Relaxed structures: Cs4RuO4

Films of Cs4RuO4 with (010) faces were cut to different thicknesses. Each has the bulk's composition, and bare surfaces. Indices refer to the conventional cell of the ordered crystal (C2/m). The in-plane lattice was held at the bulk's, and all atoms relaxed.

The (010) surface of Cs4RuO4 (C2/m), 6.6 Å film, spin-polarized, relaxed in HSE06:
18
Lattice="6.8208 -0.0791 0 -3.4732 9.9481 0 0 0 18.9685" pbc="T T F"
Cs 1.124 3.098 6.987
Cs 2.224 6.771 6.987
O 3.683 4.344 7.621
O -0.336 5.525 7.621
Cs 4.556 1.473 8.211
Cs -1.209 8.396 8.211
Ru -1.737 4.974 8.671
O 0.509 1.252 8.922
O 2.838 8.617 8.922
O 4.575 3.643 10.047
O -1.227 6.226 10.047
Ru 0 0 10.298
Cs 0.528 3.422 10.757
Cs 2.82 6.448 10.757
O 1.401 0.551 11.347
O 1.947 9.318 11.347
Cs 3.96 1.797 11.981
Cs -0.613 8.073 11.981

The (010) surface of Cs4RuO4 (C2/m), 6.6 Å film, spin-polarized, relaxed in PBEsol:
18
Lattice="6.6331 0.0005 0 -3.2638 9.7629 0 0 0 18.9685" pbc="T T F"
Cs 1.079 3.062 6.979
Cs 2.29 6.702 6.979
O 3.655 4.263 7.543
O -0.286 5.5 7.543
Cs 4.421 1.49 8.236
Cs -1.052 8.273 8.236
Ru -1.632 4.881 8.635
O 0.554 1.204 8.933
O 2.815 8.559 8.933
O 4.447 3.678 10.035
O -1.078 6.086 10.035
Ru 0 0 10.334
Cs 0.58 3.392 10.732
Cs 2.789 6.372 10.732
O 1.346 0.619 11.425
O 2.023 9.145 11.425
Cs 3.922 1.82 11.99
Cs -0.553 7.943 11.99

The (010) surface of Cs4RuO4 (C2/m), 6.6 Å film, spin-polarized, relaxed in r2SCAN:
18
Lattice="6.7177 -0.0044 0 -3.3127 9.8725 0 0 0 18.9685" pbc="T T F"
Cs 1.102 3.086 6.938
Cs 2.303 6.782 6.938
O 3.687 4.337 7.564
O -0.282 5.531 7.564
Cs 4.456 1.508 8.242
Cs -1.051 8.36 8.242
Ru -1.656 4.936 8.648
O 0.565 1.212 8.915
O 2.84 8.656 8.915
O 4.497 3.72 10.054
O -1.092 6.148 10.054
Ru 0 0 10.321
Cs 0.605 3.424 10.726
Cs 2.8 6.444 10.726
O 1.374 0.595 11.404
O 2.031 9.273 11.404
Cs 3.96 1.846 12.031
Cs -0.555 8.022 12.031

The (010) surface of Cs4RuO4 (C2/m), 9.9 Å film, spin-polarized, relaxed in HSE06:
27
Lattice="6.8208 -0.0791 0 -3.4732 9.9481 0 0 0 22.2682" pbc="T T F"
O 4.685 3.538 6.597
O -1.337 6.332 6.597
Cs 2.106 3.076 7.438
Cs 1.242 6.793 7.438
Ru -1.737 4.974 7.714
Cs 5.455 1.309 8.07
Cs -2.108 8.56 8.07
O 4.226 3.855 9.149
O -0.878 6.014 9.149
O 0.894 0.98 9.795
O 2.454 8.889 9.795
Ru 0 0 11.134
Cs 3.213 1.944 11.134
Cs -0.287 3.913 11.134
Cs 3.635 5.956 11.134
Cs 0.134 7.925 11.134
O 0.894 0.98 12.473
O 2.454 8.889 12.473
O 4.226 3.855 13.119
O -0.878 6.014 13.119
Cs 5.455 1.309 14.198
Cs -2.108 8.56 14.198
Ru -1.737 4.974 14.555
Cs 2.106 3.076 14.83
Cs 1.242 6.793 14.83
O 4.685 3.538 15.671
O -1.337 6.332 15.671

The (010) surface of Cs4RuO4 (C2/m), 9.9 Å film, spin-polarized, relaxed in PBEsol:
27
Lattice="6.6331 0.0005 0 -3.2638 9.7629 0 0 0 22.2682" pbc="T T F"
O 4.452 3.607 6.624
O -1.082 6.156 6.624
Cs 1.975 3.061 7.562
Cs 1.394 6.703 7.562
Ru -1.632 4.881 7.799
Cs 5.286 1.357 8.071
Cs -1.917 8.406 8.071
O 4.177 3.821 9.219
O -0.808 5.942 9.219
O 0.898 0.994 9.783
O 2.471 8.77 9.783
Ru 0 0 11.134
Cs 3.201 1.897 11.134
Cs -0.193 3.81 11.134
Cs 3.562 5.954 11.134
Cs 0.168 7.866 11.134
O 0.898 0.994 12.485
O 2.471 8.77 12.485
O 4.177 3.821 13.049
O -0.808 5.942 13.049
Cs 5.286 1.357 14.197
Cs -1.917 8.406 14.197
Ru -1.632 4.881 14.469
Cs 1.975 3.061 14.706
Cs 1.394 6.703 14.706
O 4.452 3.607 15.644
O -1.082 6.156 15.644

The (010) surface of Cs4RuO4 (C2/m), 9.9 Å film, spin-polarized, relaxed in r2SCAN:
27
Lattice="6.7177 -0.0044 0 -3.3127 9.8725 0 0 0 22.2682" pbc="T T F"
O 4.524 3.64 6.579
O -1.119 6.228 6.579
Cs 1.994 3.092 7.508
Cs 1.411 6.776 7.508
Ru -1.656 4.936 7.748
Cs 5.337 1.359 8.023
Cs -1.932 8.509 8.023
O 4.237 3.861 9.183
O -0.832 6.007 9.183
O 0.897 0.993 9.782
O 2.508 8.875 9.782
Ru 0 0 11.134
Cs 3.251 1.931 11.134
Cs -0.183 3.87 11.134
Cs 3.588 5.998 11.134
Cs 0.154 7.937 11.134
O 0.897 0.993 12.486
O 2.508 8.875 12.486
O 4.237 3.861 13.085
O -0.832 6.007 13.085
Cs 5.337 1.359 14.246
Cs -1.932 8.509 14.246
Ru -1.656 4.936 14.52
Cs 1.994 3.092 14.76
Cs 1.411 6.776 14.76
O 4.524 3.64 15.689
O -1.119 6.228 15.689

The (010) surface of Cs4RuO4 (C2/m), 13.2 Å film, spin-polarized, relaxed in HSE06:
36
Lattice="6.8208 -0.0791 0 -3.4732 9.9481 0 0 0 25.568" pbc="T T F"
O 4.581 3.59 6.637
O -1.233 6.279 6.637
Cs 2.046 3.085 7.522
Cs 1.302 6.784 7.522
Ru -1.737 4.974 7.773
Cs 5.435 1.291 7.973
Cs -2.088 8.578 7.973
O 4.223 3.861 9.214
O -0.875 6.008 9.214
O 0.901 0.983 9.675
O 2.447 8.886 9.675
Ru 0 0 11.037
Cs 3.248 1.875 11.106
Cs -0.32 3.841 11.127
Cs 3.668 6.028 11.127
Cs 0.1 7.994 11.106
O 0.866 1.007 12.342
O 2.482 8.862 12.342
O 4.218 3.888 13.226
O -0.871 5.981 13.226
Cs 5.405 1.054 14.441
Cs -2.057 8.815 14.441
Cs 1.836 3.02 14.462
Ru -1.737 4.974 14.531
Cs 1.511 6.849 14.462
O 4.183 3.912 15.893
O -0.836 5.957 15.893
O 0.861 1.034 16.354
O 2.486 8.835 16.354
Cs -0.351 3.604 17.595
Cs 3.699 6.265 17.595
Ru 0 0 17.795
Cs 3.038 1.81 18.046
Cs 0.309 8.059 18.046
O 0.503 1.305 18.931
O 2.844 8.564 18.931

The (010) surface of Cs4RuO4 (C2/m), 13.2 Å film, spin-polarized, relaxed in PBEsol:
36
Lattice="6.6331 0.0005 0 -3.2638 9.7629 0 0 0 25.568" pbc="T T F"
O 4.362 3.664 6.68
O -0.993 6.1 6.68
Cs 1.922 3.073 7.635
Cs 1.448 6.69 7.635
Ru -1.632 4.881 7.872
Cs 5.255 1.355 8.002
Cs -1.886 8.408 8.002
O 4.168 3.824 9.292
O -0.799 5.939 9.292
O 0.905 0.995 9.685
O 2.465 8.768 9.685
Ru 0 0 11.045
Cs 3.227 1.861 11.147
Cs 0.142 7.903 11.147
Cs -0.236 3.757 11.169
Cs 3.605 6.007 11.169
O 0.858 1.019 12.368
O 2.512 8.744 12.368
O 4.144 3.862 13.2
O -0.774 5.901 13.2
Cs 5.237 1.125 14.399
Cs 1.774 3.021 14.421
Cs 1.595 6.742 14.421
Cs -1.868 8.638 14.399
Ru -1.632 4.881 14.523
O 4.097 3.887 15.883
O -0.727 5.876 15.883
O 0.833 1.058 16.276
O 2.536 8.706 16.276
Cs -0.254 3.527 17.566
Cs 3.623 6.236 17.566
Ru 0 0 17.696
Cs 3.079 1.809 17.932
Cs 0.29 7.954 17.932
O 0.639 1.218 18.888
O 2.73 8.545 18.888

The (010) surface of Cs4RuO4 (C2/m), 13.2 Å film, spin-polarized, relaxed in r2SCAN:
36
Lattice="6.7177 -0.0044 0 -3.3127 9.8725 0 0 0 25.568" pbc="T T F"
O 4.437 3.694 6.618
O -1.032 6.174 6.618
Cs 1.938 3.101 7.562
Cs 1.467 6.767 7.562
Ru -1.656 4.936 7.802
Cs 5.3 1.348 7.941
Cs -1.895 8.52 7.941
O 4.224 3.867 9.238
O -0.819 6.001 9.238
O 0.902 1.002 9.659
O 2.503 8.866 9.659
Ru 0 0 11.026
Cs 3.275 1.891 11.128
Cs -0.222 3.81 11.133
Cs 3.627 6.058 11.133
Cs 0.13 7.977 11.128
O 0.861 1.022 12.347
O 2.544 8.846 12.347
O 4.201 3.909 13.221
O -0.796 5.959 13.221
Cs 5.284 1.121 14.435
Cs 1.786 3.041 14.44
Cs 1.619 6.827 14.44
Cs -1.879 8.747 14.435
Ru -1.656 4.936 14.542
O 4.159 3.93 15.909
O -0.754 5.938 15.909
O 0.838 1.064 16.33
O 2.567 8.804 16.33
Cs -0.238 3.584 17.627
Cs 3.643 6.284 17.627
Ru 0 0 17.766
Cs 3.124 1.831 18.006
Cs 0.281 8.037 18.006
O 0.624 1.238 18.95
O 2.781 8.63 18.95
